Relaxed point defects in PbTiB2O6 (R-3)

Each is one defect in a periodic cell, named by the atoms that it adds and removes. Nearby atoms may have rearranged, and its site needn't be the most stable one. Unless it was free, the lattice is the bulk crystal's, which may come from another functional.

One O vacancy (B16O47Pb8Ti8, charge +2), loosely relaxed in r2SCAN:
79
Lattice="-4.9362 -8.5497 0 -9.8723 0 0 -4.9362 -2.8499 -10.8135" pbc="T T T"
Pb -9.821 -2.937 -10.809
O -11.111 -5.212 -9.463
O -8.669 -9.666 -9.416
B -17.171 -9.905 -9.309
O -16.317 -8.835 -9.283
B -9.833 -5.671 -9.263
O -6.142 -5.427 -9.288
O -8.789 -4.78 -9.291
O -13.771 -4.601 -9.279
O -11.793 -2.636 -9.263
O -9.604 -7.023 -9.183
O -7.007 -2.719 -9.226
B -12.387 -9.971 -9.129
O -13.739 -9.687 -9.138
O -11.486 -8.919 -9.132
B -14.69 -5.567 -9.057
O -14.187 -6.821 -8.599
Ti -9.763 -8.703 -8.311
Ti -12.198 -4.199 -8.17
Ti -7.32 -4.308 -8.093
Ti -14.925 -8.746 -7.924
B -13.218 -6.907 -7.526
O -12.485 -5.861 -7.16
B -4.84 -2.862 -7.053
O -10.227 -10.102 -7.049
O -10.681 -3.959 -6.991
O -5.74 -3.898 -7.013
O -13.355 -3.119 -7.026
O -13.351 -8.11 -6.914
O -8.615 -8.03 -6.921
B -7.528 -7.165 -6.941
O -7.716 -5.814 -6.941
O -8.419 -3.189 -6.927
B -9.756 -2.957 -6.939
O -15.163 -10.206 -6.815
O -16.143 -7.711 -6.819
Pb -12.304 -9.936 -5.371
Pb -7.433 -9.918 -5.34
Pb -9.982 -5.77 -5.344
Pb -5.043 -5.728 -5.249
O -11.208 -8.183 -3.894
O -11.947 -5.565 -3.852
O -6.975 -5.606 -3.854
O -8.824 -4.094 -3.897
O -3.872 -3.998 -3.886
O -6.564 -3.271 -3.871
O -11.469 -3.239 -3.859
O -4.586 -1.312 -3.894
B -14.796 -8.571 -3.778
B -9.882 -8.531 -3.817
O -6.265 -8.277 -3.781
O -8.918 -7.553 -3.811
O -13.884 -7.544 -3.824
B -12.39 -4.263 -3.833
B -7.46 -4.313 -3.849
O -9.447 -1.338 -3.834
Ti -4.994 -2.829 -2.757
Ti -12.35 -7.111 -2.683
Ti -7.401 -7.139 -2.664
Ti -9.884 -2.884 -2.732
O -12.784 -8.663 -1.577
O -10.797 -6.731 -1.553
O -13.457 -5.941 -1.586
B -9.869 -5.718 -1.568
B -4.93 -5.678 -1.586
O -8.347 -2.458 -1.596
O -3.448 -2.423 -1.635
O -11.031 -1.797 -1.575
O -6.093 -1.714 -1.625
B -7.437 -1.421 -1.633
B -2.487 -1.446 -1.636
O -7.769 -8.671 -1.539
O -5.857 -6.688 -1.524
O -8.522 -6 -1.54
O -10.286 -4.4 -1.518
O -5.373 -4.364 -1.541
Pb -7.298 -4.227 -0.099
Pb -2.433 -4.16 -0.079
Pb -0.093 -0.105 -0.098

One Ti vacancy (B16O48Pb8Ti7, charge -4), loosely relaxed in r2SCAN:
79
Lattice="-4.9362 -8.5497 0 -9.8723 0 0 -4.9362 -2.8499 -10.8135" pbc="T T T"
Pb -4.945 -2.852 -10.804
O -8.723 -9.671 -9.275
O -11.362 -8.953 -9.308
O -6.313 -5.364 -9.309
O -13.886 -4.713 -9.276
O -11.948 -2.787 -9.305
O -7.02 -2.721 -9.27
B -17.25 -10.005 -9.232
B -12.331 -9.935 -9.231
O -13.642 -9.616 -9.218
O -16.321 -9.026 -9.216
O -14.471 -7.006 -9.216
B -14.85 -5.709 -9.232
O -9.396 -6.979 -9.144
B -9.875 -5.701 -9.12
O -11.221 -5.477 -9.146
O -9.01 -4.646 -9.135
Ti -14.806 -8.547 -8.095
Ti -9.872 -8.548 -8.117
Ti -12.342 -4.281 -8.116
Ti -7.404 -4.275 -8.114
O -10.35 -10.121 -7.098
O -5.793 -3.908 -7.103
O -13.458 -3.067 -7.095
B -4.932 -2.849 -7.123
O -15.15 -10.096 -6.984
O -13.289 -8.077 -6.978
O -15.976 -7.48 -6.979
B -7.416 -7.164 -6.984
B -12.362 -7.095 -6.983
O -7.798 -5.829 -6.953
O -10.794 -3.842 -6.953
B -9.832 -2.843 -6.985
O -8.385 -8.147 -6.921
O -11.014 -7.424 -6.947
O -12.729 -5.763 -6.922
O -8.495 -3.188 -6.919
Pb -9.867 -5.7 -5.424
Pb -5.008 -5.491 -5.289
Pb -2.606 -1.589 -5.275
Pb -7.186 -1.468 -5.287
O -3.627 -3.93 -4.394
O -6.515 -3.448 -4.415
O -4.648 -1.185 -4.392
B -9.872 -8.508 -3.97
B -12.292 -4.299 -3.979
B -7.436 -4.301 -3.978
B -14.808 -8.551 -3.852
O -6.278 -8.253 -3.871
O -13.875 -7.541 -3.873
O -11.869 -5.612 -3.85
O -9.46 -1.315 -3.872
O -11.21 -8.212 -3.771
O -8.954 -7.478 -3.843
O -7.036 -5.612 -3.78
O -8.78 -4.005 -3.835
O -11.363 -3.291 -3.789
Ti -12.345 -7.114 -2.704
Ti -7.406 -7.137 -2.705
Ti -9.866 -2.847 -2.704
O -7.776 -8.658 -1.624
O -12.822 -8.623 -1.557
O -5.86 -6.786 -1.561
O -13.486 -6.021 -1.632
O -8.36 -2.398 -1.615
O -10.944 -1.688 -1.565
O -10.815 -6.7 -1.522
O -8.532 -6.015 -1.528
B -9.871 -5.7 -1.548
O -10.262 -4.38 -1.522
B -4.957 -5.739 -1.441
B -7.437 -1.381 -1.436
B -2.424 -1.417 -1.432
O -5.272 -4.513 -1.043
O -3.336 -2.288 -1.015
O -6.216 -1.728 -1.047
Pb -2.655 -4.245 -0.129
Pb -7.286 -4.13 -0.122
Pb -4.859 -0.179 -0.126

One Ti vacancy (B16O48Pb8Ti7, charge -3, atomic moments summing to 0.9 μB), loosely relaxed in r2SCAN:
79
Lattice="-4.9362 -8.5497 0 -9.8723 0 0 -4.9362 -2.8499 -10.8135" pbc="T T T"
Pb -14.798 -2.887 -10.812
O -11.387 -8.95 -9.352
O -8.702 -9.648 -9.302
O -14.402 -7.033 -9.335
O -11.259 -5.493 -9.298
O -6.297 -5.429 -9.281
O -11.962 -2.795 -9.343
O -7.034 -2.739 -9.272
B -17.238 -10.01 -9.238
B -12.335 -9.953 -9.234
O -13.647 -9.635 -9.192
O -16.288 -9.052 -9.172
O -9.438 -7.015 -9.247
B -14.827 -5.732 -9.245
B -9.907 -5.732 -9.214
O -13.889 -4.728 -9.241
O -9.026 -4.693 -9.127
Ti -9.836 -8.546 -8.157
Ti -12.338 -4.274 -8.149
Ti -7.427 -4.282 -8.13
Ti -14.782 -8.595 -8.05
O -10.365 -10.123 -7.161
B -4.942 -2.851 -7.182
O -5.795 -3.912 -7.14
O -13.462 -3.06 -7.14
O -13.243 -8.063 -7.007
O -8.35 -8.148 -6.984
O -15.938 -7.434 -7.017
O -10.958 -7.401 -6.95
B -7.391 -7.153 -7.006
B -12.311 -7.084 -6.993
O -10.789 -3.842 -6.992
B -9.823 -2.852 -6.978
O -15.123 -10.093 -6.918
O -12.676 -5.754 -6.941
O -7.808 -5.832 -6.931
O -8.496 -3.214 -6.915
Pb -9.854 -5.667 -5.469
Pb -4.972 -5.411 -5.275
Pb -2.67 -1.617 -5.279
Pb -7.129 -1.508 -5.261
O -9.689 -9.669 -4.478
O -6.441 -3.528 -4.468
O -13.424 -3.821 -4.44
B -9.942 -8.461 -3.97
B -12.253 -4.239 -3.951
B -7.368 -4.323 -3.927
B -14.795 -8.542 -3.792
O -6.278 -8.294 -3.835
O -13.913 -7.492 -3.822
O -8.981 -7.474 -3.82
O -11.911 -5.563 -3.788
O -11.283 -3.271 -3.754
O -9.387 -1.285 -3.751
O -11.267 -8.145 -3.743
O -7.014 -5.643 -3.715
O -8.676 -3.946 -3.716
Ti -7.413 -7.2 -2.709
Ti -12.4 -7.066 -2.676
Ti -9.815 -2.823 -2.65
O -7.84 -8.74 -1.658
O -13.593 -5.902 -1.615
O -12.884 -8.592 -1.53
O -5.903 -6.847 -1.501
O -10.864 -6.662 -1.474
B -9.884 -5.7 -1.497
O -10.226 -4.367 -1.471
O -10.945 -1.696 -1.527
O -8.547 -6.051 -1.434
B -5.076 -5.746 -1.449
O -8.333 -2.395 -1.381
B -2.441 -1.482 -1.426
B -7.411 -1.333 -1.438
O -6.124 -1.588 -1.32
O -5.537 -4.505 -1.163
O -3.309 -2.393 -1.004
Pb -4.871 -0.155 -0.157
Pb -7.459 -4.255 -0.072
Pb -2.508 -4.289 -0.074

One B vacancy (B15O48Pb8Ti8, charge -3), loosely relaxed in r2SCAN:
79
Lattice="-4.9362 -8.5497 0 -9.8723 0 0 -4.9362 -2.8499 -10.8135" pbc="T T T"
Pb -12.281 -7.064 -10.714
Pb -7.483 -7.108 -10.72
Pb -9.853 -2.928 -10.718
Pb -4.935 -2.847 -10.711
O -8.742 -9.688 -9.281
O -11.428 -8.955 -9.303
O -9.454 -7.014 -9.334
B -9.871 -5.703 -9.285
O -11.213 -5.405 -9.332
O -6.274 -5.419 -9.298
O -13.89 -4.685 -9.285
O -8.943 -4.688 -9.332
O -11.911 -2.723 -9.302
O -6.981 -2.728 -9.278
B -17.275 -9.97 -9.234
B -12.342 -9.976 -9.231
O -13.691 -9.693 -9.222
O -16.355 -8.943 -9.224
O -14.379 -7.015 -9.227
B -14.805 -5.702 -9.234
Ti -14.81 -8.552 -8.07
Ti -9.925 -8.643 -8.034
Ti -7.304 -4.272 -8.031
Ti -12.396 -4.186 -8.035
O -15.252 -10.117 -6.985
O -13.231 -8.15 -6.987
O -8.303 -8.213 -6.979
O -15.943 -7.382 -6.984
O -10.996 -7.266 -7.029
B -7.434 -7.156 -7.022
B -12.35 -7.086 -7.022
O -7.958 -5.894 -7.03
O -12.831 -5.803 -6.979
O -10.667 -3.947 -7.031
O -8.485 -3.088 -6.976
B -9.836 -2.866 -7.021
O -10.4 -9.855 -6.895
O -6.017 -4.086 -6.888
O -13.209 -3.165 -6.9
Pb -9.878 -5.697 -5.498
Pb -4.929 -5.527 -5.49
Pb -7.252 -1.509 -5.498
Pb -2.616 -1.523 -5.491
O -11.21 -8.22 -3.851
O -11.959 -5.587 -3.851
O -7.017 -5.602 -3.858
O -8.724 -3.95 -3.852
O -11.381 -3.281 -3.857
B -14.806 -8.549 -3.793
B -9.881 -8.537 -3.799
O -6.263 -8.222 -3.813
O -13.856 -7.562 -3.81
O -8.927 -7.563 -3.85
B -12.322 -4.271 -3.801
B -7.403 -4.29 -3.801
O -3.783 -3.927 -3.824
O -6.44 -3.307 -3.825
O -9.492 -1.317 -3.818
O -4.577 -1.316 -3.825
Ti -12.35 -7.119 -2.7
Ti -7.397 -7.134 -2.702
Ti -4.931 -2.852 -2.677
Ti -9.863 -2.842 -2.707
O -10.822 -6.687 -1.567
O -8.539 -6.029 -1.569
B -9.871 -5.7 -1.597
B -4.942 -5.707 -1.584
O -10.246 -4.379 -1.568
O -8.329 -2.422 -1.557
O -6.063 -1.734 -1.551
B -7.403 -1.414 -1.587
B -2.453 -1.428 -1.586
O -12.73 -8.654 -1.539
O -7.796 -8.669 -1.549
O -5.88 -6.699 -1.54
O -13.479 -6.005 -1.55
O -5.334 -4.385 -1.546
O -3.4 -2.428 -1.548
O -10.997 -1.742 -1.542

One Pb vacancy (B16O48Pb7Ti8, charge -2), loosely relaxed in r2SCAN:
79
Lattice="-4.9362 -8.5497 0 -9.8723 0 0 -4.9362 -2.8499 -10.8135" pbc="T T T"
O -13.671 -9.636 -9.326
O -16.313 -9.001 -9.331
O -14.446 -7.026 -9.327
B -17.264 -10 -9.224
B -12.328 -9.957 -9.223
O -8.703 -9.646 -9.155
O -11.412 -8.939 -9.236
O -9.439 -7.004 -9.23
B -14.836 -5.701 -9.222
B -9.875 -5.7 -9.19
O -11.22 -5.427 -9.231
O -6.303 -5.414 -9.236
O -13.876 -4.741 -9.154
O -8.965 -4.671 -9.227
O -11.91 -2.757 -9.236
O -7.041 -2.72 -9.157
Ti -14.804 -8.551 -8.151
Ti -9.846 -8.589 -8.129
Ti -12.39 -4.282 -8.125
Ti -7.386 -4.232 -8.128
O -15.225 -10.086 -7.009
O -13.266 -8.145 -7.007
O -15.929 -7.419 -7.009
O -10.992 -7.44 -6.951
B -12.323 -7.131 -6.994
B -7.405 -7.106 -6.995
O -10.82 -3.861 -6.951
B -9.887 -2.863 -6.995
B -4.935 -2.85 -6.986
O -10.275 -10.086 -6.931
O -8.332 -8.115 -6.919
O -12.735 -5.824 -6.919
O -7.8 -5.797 -6.949
O -5.87 -3.855 -6.93
O -13.469 -3.154 -6.93
O -8.548 -3.157 -6.92
Pb -14.802 -5.7 -5.404
Pb -9.879 -5.698 -5.401
Pb -12.338 -1.433 -5.402
Pb -7.404 -1.426 -5.404
O -11.197 -8.245 -3.899
O -6.275 -8.249 -3.887
O -13.876 -7.547 -3.888
O -8.925 -7.543 -3.868
O -11.944 -5.606 -3.869
O -7.01 -5.579 -3.9
O -8.753 -3.964 -3.866
O -11.413 -3.287 -3.901
O -9.468 -1.317 -3.887
B -14.809 -8.554 -3.831
B -9.858 -8.541 -3.822
B -12.339 -4.297 -3.823
B -7.422 -4.271 -3.822
O -3.815 -3.982 -3.807
O -6.478 -3.259 -3.809
O -4.52 -1.317 -3.808
Ti -12.359 -7.168 -2.692
Ti -7.355 -7.122 -2.688
Ti -4.938 -2.853 -2.665
Ti -9.904 -2.815 -2.691
O -12.704 -8.682 -1.661
O -5.869 -6.663 -1.663
O -11.041 -1.756 -1.662
O -7.833 -8.649 -1.581
O -10.78 -6.732 -1.589
O -13.442 -5.988 -1.581
O -8.525 -5.975 -1.586
B -9.87 -5.702 -1.627
B -4.909 -5.702 -1.595
O -10.306 -4.399 -1.586
O -8.333 -2.463 -1.582
B -7.417 -1.444 -1.596
B -2.48 -1.406 -1.593
O -5.3 -4.377 -1.49
O -3.432 -2.405 -1.484
O -6.074 -1.766 -1.492
Pb -12.341 -4.275 -0.011
Pb -7.402 -4.278 -0.008
Pb -4.935 -0.003 -0.009

One interstitial O atom (B16O49Pb8Ti8, charge -2), loosely relaxed in r2SCAN:
81
Lattice="-4.9362 -8.5497 0 -9.8723 0 0 -4.9362 -2.8499 -10.8135" pbc="T T T"
Pb -7.396 -7.023 -10.805
O -8.738 -9.68 -9.371
B -17.271 -9.984 -9.257
O -13.681 -9.684 -9.283
O -11.409 -8.978 -9.34
O -14.406 -7.015 -9.275
O -9.469 -7.007 -9.347
O -11.223 -5.397 -9.317
O -11.931 -2.752 -9.255
B -12.345 -9.974 -9.221
O -16.343 -8.98 -9.223
B -14.809 -5.711 -9.199
B -9.892 -5.707 -9.209
O -6.283 -5.403 -9.188
O -13.893 -4.685 -9.246
O -7.011 -2.746 -9.175
O -8.981 -4.69 -9.057
Ti -9.85 -8.564 -8.18
Ti -14.8 -8.587 -8.106
Ti -12.357 -4.255 -8.129
Ti -7.406 -4.286 -8.025
O -10.291 -10.113 -7.143
O -8.342 -8.131 -7.058
O -10.974 -7.425 -7.055
B -12.32 -7.131 -7.051
O -15.165 -10.116 -6.992
O -13.25 -8.134 -7.024
B -7.382 -7.154 -6.996
O -12.719 -5.815 -6.987
O -10.797 -3.887 -6.954
O -13.465 -3.161 -6.983
B -9.86 -2.877 -6.971
B -4.926 -2.859 -7.045
O -15.923 -7.47 -6.939
O -7.758 -5.834 -6.88
O -5.86 -3.856 -6.904
O -8.53 -3.217 -6.857
Pb -9.859 -5.611 -5.38
Pb -4.935 -5.69 -5.34
Pb -7.256 -1.507 -5.313
Pb -2.52 -1.405 -5.23
O -4.947 -1.299 -4.435
B -9.979 -8.548 -3.997
O -11.275 -3.351 -3.99
O -11.269 -8.092 -3.909
O -11.903 -5.601 -3.888
B -12.277 -4.286 -3.881
O -3.746 -3.99 -3.884
O -6.403 -3.318 -3.88
B -14.771 -8.538 -3.783
O -6.243 -8.25 -3.806
O -8.914 -7.706 -3.776
O -13.883 -7.499 -3.842
O -6.979 -5.637 -3.825
B -7.343 -4.302 -3.794
O -8.685 -3.991 -3.833
O -9.423 -1.294 -3.778
O -3.139 -1.674 -3.017
Ti -12.335 -7.078 -2.681
Ti -9.876 -2.86 -2.673
Ti -4.74 -2.682 -2.749
Ti -7.4 -7.187 -2.648
O -6.053 -1.575 -1.791
B -2.611 -1.497 -1.707
B -7.407 -1.365 -1.672
O -12.813 -8.624 -1.581
O -13.444 -5.896 -1.617
B -9.861 -5.744 -1.589
B -4.916 -5.592 -1.636
O -10.243 -4.429 -1.587
O -5.325 -4.29 -1.634
O -8.29 -2.416 -1.56
O -11.088 -1.937 -1.556
O -10.798 -6.742 -1.548
O -5.832 -6.624 -1.547
O -8.524 -6.042 -1.543
O -7.613 -8.605 -1.341
O -3.606 -2.315 -0.964
Pb -5.115 -8.566 -0.079
Pb -7.371 -4.281 -0.048
Pb -4.785 -0.154 -0.028

One interstitial O atom (B16O49Pb8Ti8, charge -1, atomic moments summing to 0.9 μB), loosely relaxed in r2SCAN:
81
Lattice="-4.9362 -8.5497 0 -9.8723 0 0 -4.9362 -2.8499 -10.8135" pbc="T T T"
Pb -7.41 -7.058 -10.797
O -13.674 -9.696 -9.269
O -8.748 -9.691 -9.343
O -11.41 -8.958 -9.302
O -14.404 -7.023 -9.255
O -9.448 -7.004 -9.314
O -11.203 -5.395 -9.293
O -13.874 -4.696 -9.258
O -11.944 -2.761 -9.256
B -17.28 -9.994 -9.238
B -12.331 -9.973 -9.217
O -16.341 -8.996 -9.196
B -14.799 -5.71 -9.209
B -9.866 -5.699 -9.207
O -6.268 -5.394 -9.234
O -6.978 -2.737 -9.201
O -8.949 -4.682 -9.114
Ti -14.786 -8.572 -8.115
Ti -9.857 -8.552 -8.149
Ti -12.336 -4.277 -8.125
Ti -7.38 -4.285 -8.056
O -10.263 -10.092 -7.061
O -15.151 -10.117 -6.972
O -13.241 -8.152 -6.979
O -8.33 -8.131 -7.027
O -10.971 -7.423 -7.021
B -12.317 -7.137 -7.022
B -7.375 -7.147 -6.996
O -12.728 -5.823 -6.982
O -10.776 -3.882 -6.983
O -13.443 -3.154 -6.964
B -9.835 -2.88 -6.993
B -4.908 -2.848 -7.019
O -15.917 -7.481 -6.928
O -7.746 -5.827 -6.913
O -5.838 -3.855 -6.935
O -8.5 -3.197 -6.888
Pb -17.187 -9.974 -5.419
Pb -4.951 -5.691 -5.356
Pb -9.832 -5.603 -5.37
Pb -7.349 -1.505 -5.35
O -4.824 -1.264 -4.212
O -11.285 -3.386 -4.04
B -9.978 -8.474 -3.909
O -11.297 -8.141 -3.901
O -11.895 -5.637 -3.881
B -12.28 -4.324 -3.882
O -8.674 -3.946 -3.866
O -6.379 -3.305 -3.863
O -9.464 -1.286 -3.866
B -14.812 -8.525 -3.798
O -6.281 -8.232 -3.815
O -8.964 -7.578 -3.763
O -13.91 -7.495 -3.816
O -6.979 -5.609 -3.815
B -7.338 -4.278 -3.796
O -3.754 -4.042 -3.836
O -3.111 -1.749 -3.142
Ti -12.366 -7.086 -2.663
Ti -9.894 -2.848 -2.723
Ti -4.776 -2.765 -2.717
Ti -7.404 -7.148 -2.64
B -2.644 -1.465 -1.753
O -11.121 -1.862 -1.659
O -6.065 -1.643 -1.724
B -7.412 -1.39 -1.661
O -12.787 -8.637 -1.564
O -13.465 -5.932 -1.578
B -9.873 -5.713 -1.595
B -4.938 -5.637 -1.603
O -10.275 -4.401 -1.626
O -5.349 -4.333 -1.604
O -8.333 -2.413 -1.59
O -10.802 -6.722 -1.543
O -5.857 -6.663 -1.512
O -8.531 -5.997 -1.524
O -7.753 -8.611 -1.422
O -3.588 -2.373 -1.075
Pb -7.366 -4.274 -0.045
Pb -4.864 -0.095 -0.017
Pb -0.1 -0.029 -0.04

One interstitial Ti atom (B16O48Pb8Ti9, charge +4), loosely relaxed in r2SCAN:
81
Lattice="-4.9362 -8.5497 0 -9.8723 0 0 -4.9362 -2.8499 -10.8135" pbc="T T T"
Pb -14.842 -11.342 -10.703
Pb -17.148 -7.103 -10.716
Pb -12.418 -7.049 -10.744
Pb -14.752 -2.932 -10.725
B -12.313 -9.932 -9.259
O -13.669 -9.644 -9.277
O -16.346 -8.972 -9.257
O -11.404 -8.911 -9.298
O -14.415 -7.016 -9.291
O -9.432 -7.014 -9.311
B -14.786 -5.688 -9.27
B -9.843 -5.709 -9.269
O -11.179 -5.381 -9.264
O -6.236 -5.339 -9.263
O -13.821 -4.709 -9.319
O -8.915 -4.688 -9.331
O -11.947 -2.726 -9.268
O -6.988 -2.697 -9.303
B -17.3 -9.959 -9.208
O -8.759 -9.686 -9.206
Ti -14.804 -8.592 -8.158
Ti -12.28 -4.235 -8.168
Ti -7.446 -4.216 -8.203
Ti -9.866 -8.525 -8.122
O -15.933 -7.36 -7.051
O -12.793 -5.837 -7.055
O -5.847 -3.806 -7.063
O -15.248 -10.077 -6.985
O -10.262 -10.039 -6.963
O -8.335 -8.066 -6.979
O -11.006 -7.391 -6.979
B -12.347 -7.155 -7.022
B -7.42 -7.057 -7.042
O -7.791 -5.736 -6.983
O -10.794 -3.867 -6.982
O -13.453 -3.153 -6.974
O -8.536 -3.1 -7.047
B -9.88 -2.837 -7.031
B -4.908 -2.789 -7.041
O -13.282 -8.161 -6.933
Pb -14.799 -5.646 -6.083
Pb -12.433 -9.982 -5.502
Pb -17.253 -9.946 -5.509
Pb -9.89 -5.67 -5.503
O -8.671 -3.783 -3.995
O -11.476 -3.243 -3.858
O -4.602 -1.315 -3.853
B -9.997 -8.557 -3.79
O -11.333 -8.278 -3.798
O -6.389 -8.184 -3.77
O -9.065 -7.55 -3.751
O -7.12 -5.648 -3.818
B -7.439 -4.263 -3.842
O -6.242 -3.586 -3.779
O -9.45 -1.088 -3.817
B -14.904 -8.379 -3.729
O -14.114 -7.193 -3.657
O -11.872 -5.615 -3.732
B -12.306 -4.325 -3.735
O -3.833 -4.146 -3.682
Ti -5.285 -5.47 -3.32
Ti -9.882 -2.767 -2.763
Ti -7.62 -7.27 -2.607
Ti -12.253 -7.118 -2.573
Ti -4.86 -2.662 -2.609
O -5.809 -6.653 -1.652
O -10.224 -4.337 -1.682
B -9.841 -5.64 -1.605
O -5.254 -4.466 -1.553
O -8.351 -2.418 -1.618
O -6.079 -1.76 -1.567
O -10.97 -1.708 -1.556
B -7.429 -1.421 -1.607
O -12.709 -8.653 -1.509
O -10.785 -6.653 -1.506
O -8.514 -5.993 -1.497
O -3.364 -2.449 -1.525
B -2.425 -1.444 -1.534
O -7.824 -8.694 -1.437
O -13.41 -6.083 -1.193
B -4.841 -5.765 -1.199

One interstitial Ti atom (B16O48Pb8Ti9, charge +3, atomic moments summing to 0.9 μB), loosely relaxed in r2SCAN:
81
Lattice="-4.9362 -8.5497 0 -9.8723 0 0 -4.9362 -2.8499 -10.8135" pbc="T T T"
Pb -14.831 -11.334 -10.76
Pb -17.189 -7.126 -10.752
Pb -12.397 -7.075 -10.764
Pb -14.73 -2.894 -10.747
B -12.305 -9.943 -9.253
O -13.658 -9.648 -9.27
O -16.342 -8.978 -9.27
O -11.396 -8.921 -9.277
O -14.401 -7.02 -9.292
O -9.423 -7.022 -9.266
B -14.782 -5.693 -9.286
B -9.839 -5.717 -9.256
O -11.177 -5.4 -9.262
O -6.235 -5.358 -9.281
O -13.819 -4.711 -9.34
O -8.913 -4.696 -9.337
O -11.935 -2.738 -9.28
O -6.982 -2.707 -9.31
B -17.288 -9.973 -9.201
O -8.746 -9.702 -9.155
Ti -14.807 -8.598 -8.168
Ti -12.277 -4.243 -8.169
Ti -7.436 -4.232 -8.21
Ti -9.867 -8.544 -8.094
O -15.95 -7.387 -7.071
O -12.787 -5.842 -7.061
O -5.844 -3.834 -7.063
O -8.528 -3.104 -7.062
O -15.245 -10.087 -6.99
O -11.017 -7.419 -6.952
B -12.351 -7.161 -7.015
B -7.431 -7.07 -7.042
O -7.795 -5.749 -6.997
O -10.784 -3.88 -6.992
O -13.449 -3.167 -6.986
B -9.874 -2.848 -7.041
B -4.907 -2.816 -7.036
O -10.262 -10.065 -6.942
O -13.299 -8.155 -6.919
O -8.355 -8.069 -6.937
Pb -14.804 -5.685 -6.067
Pb -12.431 -9.986 -5.471
Pb -17.259 -9.937 -5.47
Pb -9.878 -5.7 -5.463
O -8.723 -3.749 -4.042
O -7.206 -5.618 -3.867
B -7.493 -4.244 -3.862
O -11.45 -3.224 -3.875
B -9.993 -8.563 -3.774
O -11.334 -8.281 -3.782
O -6.368 -8.163 -3.818
O -9.067 -7.557 -3.755
B -12.295 -4.301 -3.765
O -3.806 -4.102 -3.754
O -4.607 -1.323 -3.839
O -9.447 -1.08 -3.818
B -14.881 -8.354 -3.728
O -11.859 -5.593 -3.721
O -6.317 -3.536 -3.735
O -14.074 -7.204 -3.614
Ti -5.338 -5.349 -3.308
Ti -9.882 -2.746 -2.766
Ti -7.571 -7.211 -2.64
Ti -12.3 -7.116 -2.575
Ti -4.849 -2.7 -2.598
O -10.237 -4.319 -1.677
O -5.88 -6.615 -1.638
B -9.866 -5.63 -1.604
O -8.316 -2.445 -1.642
O -10.955 -1.665 -1.565
B -7.396 -1.442 -1.602
B -2.416 -1.406 -1.552
O -12.696 -8.679 -1.504
O -7.825 -8.666 -1.473
O -10.808 -6.638 -1.493
O -8.539 -5.982 -1.507
O -5.184 -4.441 -1.488
O -3.334 -2.43 -1.538
O -6.048 -1.758 -1.526
B -4.844 -5.781 -1.232
O -13.43 -6.169 -1.125

One interstitial B atom (B17O48Pb8Ti8, charge +3), loosely relaxed in r2SCAN:
81
Lattice="-4.9362 -8.5497 0 -9.8723 0 0 -4.9362 -2.8499 -10.8135" pbc="T T T"
Pb -9.896 -11.34 -10.773
Pb -12.431 -7.158 -10.797
O -11.355 -9.01 -9.352
O -9.427 -7.022 -9.367
O -11.904 -2.779 -9.417
B -17.247 -10.025 -9.305
O -8.688 -9.658 -9.334
O -16.27 -9.041 -9.325
B -9.916 -5.75 -9.322
O -11.239 -5.467 -9.335
O -13.851 -4.691 -9.312
O -9.008 -4.684 -9.344
B -12.285 -9.998 -9.192
O -13.622 -9.658 -9.193
O -14.437 -7.008 -9.226
B -14.787 -5.674 -9.162
O -6.977 -2.769 -9.153
O -6.239 -5.336 -9.025
Ti -14.828 -8.597 -8.163
Ti -9.847 -8.533 -8.213
Ti -12.292 -4.261 -8.203
Ti -7.618 -4.339 -8.229
O -10.271 -10.068 -7.07
O -11.022 -7.421 -7.102
B -12.338 -7.08 -7.08
O -10.728 -3.904 -7.067
O -13.32 -3.017 -7.138
O -8.419 -8.093 -6.999
O -16.022 -7.519 -7.002
B -7.468 -7.115 -7.023
O -12.74 -5.77 -7.042
B -9.827 -2.877 -7.012
O -15.177 -10.106 -6.946
O -13.326 -8.049 -6.892
O -7.821 -5.786 -6.934
O -8.474 -3.158 -6.948
B -4.708 -2.679 -6.827
O -5.446 -3.576 -5.99
Pb -12.418 -9.845 -5.499
Pb -14.686 -6.262 -5.543
Pb -9.916 -5.779 -5.465
Pb -17.141 -9.865 -5.397
B -5.241 -3.606 -4.652
O -12.235 -5.573 -3.969
O -4.061 -3.854 -3.977
O -9.543 -1.437 -3.971
O -11.208 -8.197 -3.878
O -13.853 -7.705 -3.866
O -8.9 -7.615 -3.871
O -6.986 -5.657 -3.92
B -12.505 -4.251 -3.934
O -8.703 -3.988 -3.857
O -11.593 -3.267 -3.852
B -14.822 -8.675 -3.804
B -9.883 -8.561 -3.778
O -6.259 -8.29 -3.845
B -7.418 -4.384 -3.843
O -6.359 -3.383 -3.841
O -4.609 -1.353 -3.684
Ti -12.379 -7.128 -2.741
Ti -7.394 -7.139 -2.705
Ti -9.898 -2.892 -2.735
Ti -4.938 -2.655 -2.293
B -9.883 -5.729 -1.678
O -12.845 -8.625 -1.574
O -10.842 -6.712 -1.635
O -5.865 -6.657 -1.605
O -8.555 -6.052 -1.594
O -13.464 -5.939 -1.581
B -4.937 -5.658 -1.596
O -10.282 -4.42 -1.64
O -8.363 -2.439 -1.63
O -10.961 -1.764 -1.585
B -7.517 -1.378 -1.559
O -7.734 -8.654 -1.531
O -5.331 -4.329 -1.503
B -2.396 -1.401 -1.54
O -3.364 -2.402 -1.383
O -6.152 -1.651 -1.385
Pb -9.847 -8.369 -0.016
Pb -12.288 -4.385 -0.028
